Relaxed structures: F-43m GaN(100) on Fm-3m PbTe(100)

2 cells of GaN(100) on 1 of PbTe(100), with [001] along [011]; the film is strained by +2.3% and +2.3% in the plane and −2.5% along its normal. The learned potential PET-MAD placed the film on the substrate, for up to three pairs of terminations. DFT then relaxed up to 6 Å on each side of the interface, with the rest of the substrate held and the rest of the film rigid, and the same atoms of each slab alone.

The interface (18 Ga, 18 N, 7 Pb and 7 Te atoms), relaxed in r2SCAN+rVV10:
50
Lattice="4.6017 0 0 0 4.6017 0 0 0 53.76" pbc="T T F"
Te 2.296 2.303 6.563
Pb 4.596 0.011 6.713
Pb 2.304 2.302 9.685
Te 0 4.597 9.784
Pb 0 0 13.078
Te 2.301 2.301 13.078
Te 0 0 16.332
Pb 2.301 2.301 16.332
Pb 0 0 19.586
Te 2.301 2.301 19.586
Pb 2.363 2.387 22.663
Te 4.597 4.598 22.756
Te 1.646 1.573 25.955
Pb 4.5 4.433 27.512
Ga 2.508 2.44 28.186
N 3.678 1.333 29.175
N 1.401 3.61 29.175
Ga 2.524 0.171 30.267
Ga 0.239 2.456 30.267
N 1.383 1.315 31.363
N 3.69 3.622 31.35
Ga 2.538 2.47 32.446
Ga 0.233 0.165 32.451
N 3.686 1.319 33.536
N 1.387 3.618 33.536
Ga 2.537 0.168 34.628
Ga 0.236 2.469 34.628
N 1.386 1.318 35.724
N 3.687 3.619 35.724
Ga 0.236 0.168 36.82
Ga 2.537 2.469 36.82
N 3.687 1.318 37.916
N 1.386 3.619 37.916
Ga 2.537 0.168 39.012
Ga 0.236 2.469 39.012
N 1.386 1.318 40.108
N 3.687 3.619 40.108
Ga 0.236 0.168 41.203
Ga 2.537 2.469 41.203
N 3.687 1.318 42.299
N 1.386 3.619 42.299
Ga 2.536 0.168 43.386
Ga 0.235 2.469 43.387
N 1.39 1.314 44.479
N 3.683 3.623 44.478
Ga 0.234 0.168 45.581
Ga 2.536 2.47 45.581
N 3.647 1.28 46.678
N 1.425 3.659 46.677
Ga 0.238 2.466 47.206

The strained slab of F-43m GaN(100) alone (18 Ga and 18 N atoms), relaxed in r2SCAN+rVV10:
36
Lattice="4.6017 0 0 0 4.6017 0 0 0 32" pbc="T T F"
Ga 2.535 2.467 6.689
N 3.726 1.275 7.236
N 1.343 3.658 7.235
Ga 2.534 0.166 8.335
Ga 0.233 2.468 8.335
N 1.377 1.31 9.441
N 3.69 3.624 9.441
Ga 0.232 0.167 10.532
Ga 2.533 2.467 10.528
N 3.681 1.318 11.62
N 1.384 3.616 11.62
Ga 2.532 0.167 12.709
Ga 0.231 2.468 12.709
N 1.381 1.317 13.805
N 3.682 3.618 13.805
Ga 0.231 0.167 14.901
Ga 2.532 2.468 14.901
N 3.682 1.317 15.997
N 1.381 3.618 15.997
Ga 2.532 0.167 17.093
Ga 0.231 2.468 17.093
N 1.381 1.317 18.189
N 3.682 3.618 18.189
Ga 0.231 0.167 19.285
Ga 2.532 2.468 19.285
N 3.682 1.317 20.381
N 1.381 3.618 20.381
Ga 2.531 0.167 21.468
Ga 0.231 2.468 21.469
N 1.385 1.313 22.56
N 3.678 3.622 22.56
Ga 0.229 0.167 23.662
Ga 2.531 2.469 23.662
N 3.642 1.279 24.76
N 1.42 3.658 24.759
Ga 0.233 2.466 25.288

The interface (18 Ga, 18 N, 7 Pb and 7 Te atoms), relaxed in r2SCAN+rVV10:
50
Lattice="4.6017 0 0 0 4.6017 0 0 0 56" pbc="T T F"
Te 2.296 2.303 7.43
Pb 4.596 0.011 7.58
Pb 2.304 2.302 10.552
Te 0 4.597 10.651
Pb 0 0 13.945
Te 2.301 2.301 13.945
Te 0 0 17.198
Pb 2.301 2.301 17.198
Pb 0 0 20.452
Te 2.301 2.301 20.452
Pb 2.262 2.293 23.549
Te 0.015 4.598 23.607
Pb 2.433 0.728 26.824
Te 4.48 3.25 27.693
N 1.984 1.144 28.887
Ga 3.157 2.146 29.87
Ga 0.986 4.575 29.873
N 4.366 1.054 30.972
N 2.075 3.365 30.973
Ga 0.92 2.209 32.059
Ga 3.219 4.512 32.067
N 4.372 3.359 33.15
N 2.069 1.061 33.156
Ga 3.221 2.21 34.244
Ga 0.92 4.511 34.244
N 4.372 1.06 35.333
N 2.071 3.361 35.333
Ga 0.92 2.211 36.428
Ga 3.221 4.511 36.428
N 2.071 1.06 37.524
N 4.372 3.361 37.524
Ga 3.221 2.211 38.62
Ga 0.92 4.511 38.62
N 4.372 1.06 39.716
N 2.071 3.361 39.716
Ga 0.92 2.211 40.812
Ga 3.221 4.511 40.812
N 2.071 1.06 41.908
N 4.372 3.361 41.908
Ga 3.221 2.211 43.004
Ga 0.92 4.511 43.004
N 4.373 1.062 44.113
N 2.071 3.36 44.094
Ga 0.934 2.227 45.186
Ga 3.206 4.498 45.183
N 2.069 1.058 46.291
N 4.37 3.364 46.291
Ga 0.715 0.113 47.361
Ga 3.423 2.005 47.353
N 4.384 1.077 48.558

The strained slab of F-43m GaN(100) alone (18 Ga and 18 N atoms), relaxed in r2SCAN+rVV10:
36
Lattice="4.6017 0 0 0 4.6017 0 0 0 33.6" pbc="T T F"
N 2.016 1.119 6.863
Ga 1.134 0.116 8.056
Ga 3.019 2.001 8.056
N 4.37 1.056 9.135
N 2.078 3.366 9.135
Ga 0.909 2.225 10.224
Ga 3.234 4.501 10.234
N 2.07 1.064 11.319
N 4.373 3.361 11.33
Ga 3.217 2.208 12.411
Ga 0.924 4.518 12.411
N 4.371 1.062 13.503
N 2.07 3.363 13.503
Ga 0.92 2.213 14.598
Ga 3.22 4.513 14.598
N 2.07 1.062 15.694
N 4.371 3.363 15.694
Ga 3.22 2.213 16.79
Ga 0.92 4.513 16.79
N 4.371 1.062 17.886
N 2.07 3.363 17.886
Ga 0.92 2.213 18.982
Ga 3.22 4.513 18.982
N 2.07 1.062 20.078
N 4.371 3.363 20.078
Ga 3.22 2.213 21.174
Ga 0.92 4.513 21.174
N 4.372 1.064 22.283
N 2.07 3.362 22.264
Ga 0.934 2.229 23.356
Ga 3.205 4.5 23.353
N 2.068 1.06 24.461
N 4.369 3.366 24.461
Ga 0.714 0.115 25.531
Ga 3.422 2.007 25.523
N 4.383 1.079 26.728
